Relaxed crystal structures

Sc2CS (P63/mmc), relaxed in HSE06:
{"group": "P6_3/mmc", "cell": {"a": 3.44, "c": 11.903}, "sites": [["Sc", "4f", "1/3", "2/3", 0.102], ["C", "2a", 0, 0, 0], ["S", "2d", "1/3", "2/3", 0.75]]}

Sc2CO (Fd-3m), relaxed in HSE06:
{"group": "Fd-3m", "origin": 2, "cell": {"a": 9.14}, "sites": [["C", "16c", 0, 0, 0], ["O", "16d", 0.5, 0.5, 0.5], ["Sc", "32e", 0.2459, 0.2459, 0.2459]]}

LaScN2 (R-3m), relaxed in HSE06:
{"group": "R-3m", "cell": {"a": 3.45, "c": 17.098}, "sites": [["Sc", "3a", 0, 0, 0], ["La", "3b", 0, 0, 0.5], ["N", "6c", 0, 0, 0.2597]]}

Sc2PtAuSnSb (Pmm2), relaxed in HSE06:
{"group": "Pmm2", "cell": {"a": 4.521, "b": 4.523, "c": 6.422}, "sites": [["Pt", "1a", 0, 0, 0], ["Au", "1d", 0.5, 0.5, 0.5005], ["Sb", "1b", 0, 0.5, 0.2413], ["Sn", "1c", 0.5, 0, 0.7547], ["Sc", "1b", 0, 0.5, 0.7557], ["Sc", "1c", 0.5, 0, 0.2413]]}

Sc5Pt2Au3Sn3Sb2 (Imm2), relaxed in HSE06:
{"group": "Imm2", "cell": {"a": 22.65, "b": 4.532, "c": 6.427}, "sites": [["Au", "2a", 0, 0, 0], ["Au", "4c", 0.2001, 0, -0.0038], ["Pt", "4c", 0.4002, 0, -0.0004], ["Sn", "2b", 0, 0.5, 0.2536], ["Sn", "4c", 0.302, 0, 0.7488], ["Sb", "4c", 0.0998, 0, 0.742], ["Sc", "2b", 0, 0.5, 0.7405], ["Sc", "4c", 0.3001, 0, 0.2416], ["Sc", "4c", 0.0994, 0, 0.2563]]}

Sc3Hf2Pt2Au3Sn5 (Imm2), relaxed in HSE06:
{"group": "Imm2", "cell": {"a": 22.672, "b": 4.522, "c": 6.413}, "sites": [["Au", "2a", 0, 0, 0], ["Au", "4c", 0.1988, 0, -0.0018], ["Pt", "4c", 0.4002, 0, -0.0098], ["Sn", "2b", 0, 0.5, 0.2513], ["Sn", "4c", 0.3, 0, 0.7505], ["Sn", "4c", 0.0992, 0, 0.741], ["Sc", "2b", 0, 0.5, 0.7384], ["Sc", "4c", 0.302, 0, 0.2425], ["Hf", "4c", 0.1, 0, 0.2531]]}

Sc5Pt2Au3Sn3Bi2 (Imm2), relaxed in HSE06:
{"group": "Imm2", "cell": {"a": 22.875, "b": 4.568, "c": 6.479}, "sites": [["Au", "2a", 0, 0, 0], ["Au", "4c", 0.2022, 0, -0.0068], ["Pt", "4c", 0.4001, 0, -0.0188], ["Sn", "2b", 0, 0.5, 0.2453], ["Sn", "4c", 0.3017, 0, 0.7411], ["Bi", "4c", 0.1002, 0, 0.7357], ["Sc", "2b", 0, 0.5, 0.7297], ["Sc", "4c", 0.3, 0, 0.2351], ["Sc", "4c", 0.0999, 0, 0.247]]}

Sc5Ni2Au3Sn3Bi2 (Imm2), relaxed in HSE06:
{"group": "Imm2", "cell": {"a": 22.47, "b": 4.477, "c": 6.426}, "sites": [["Au", "2a", 0, 0, 0], ["Au", "4c", 0.2016, 0, -0.0041], ["Ni", "4c", 0.401, 0, -0.013], ["Sn", "2b", 0, 0.5, 0.2591], ["Sn", "4c", 0.3052, 0, 0.752], ["Bi", "4c", 0.0998, 0, 0.7235], ["Sc", "2b", 0, 0.5, 0.7279], ["Sc", "4c", 0.3013, 0, 0.2355], ["Sc", "4c", 0.099, 0, 0.2533]]}

Sc5Pt2Au3PbSn2Bi2 (Imm2), relaxed in HSE06:
{"group": "Imm2", "cell": {"a": 22.948, "b": 4.581, "c": 6.501}, "sites": [["Au", "2a", 0, 0, 0], ["Au", "4c", 0.2022, 0, 0.0035], ["Pt", "4c", 0.3977, 0, -0.0049], ["Pb", "2b", 0, 0.5, 0.2544], ["Sn", "4c", 0.3013, 0, 0.7506], ["Bi", "4c", 0.1007, 0, 0.7451], ["Sc", "2b", 0, 0.5, 0.7367], ["Sc", "4c", 0.2996, 0, 0.2459], ["Sc", "4c", 0.1005, 0, 0.257]]}

Sc5Pt2Au3PbSn2Bi2 (P63mc), relaxed in HSE06:
{"group": "P6_3mc", "cell": {"a": 4.549, "c": 36.605}, "sites": [["Au", "2b", "1/3", "2/3", 0], ["Pt", "2b", "1/3", "2/3", 0.1988], ["Au", "2b", "1/3", "2/3", 0.3955], ["Au", "2b", "1/3", "2/3", 0.5937], ["Pt", "2b", "1/3", "2/3", 0.8014], ["Sn", "2b", "1/3", "2/3", 0.0753], ["Bi", "2b", "1/3", "2/3", 0.2749], ["Pb", "2b", "1/3", "2/3", 0.4738], ["Bi", "2b", "1/3", "2/3", 0.6739], ["Sn", "2b", "1/3", "2/3", 0.8745], ["Sc", "2a", 0, 0, 0.0289], ["Sc", "2a", 0, 0, 0.1275], ["Sc", "2a", 0, 0, 0.2275], ["Sc", "2a", 0, 0, 0.3283], ["Sc", "2a", 0, 0, 0.4272]]}
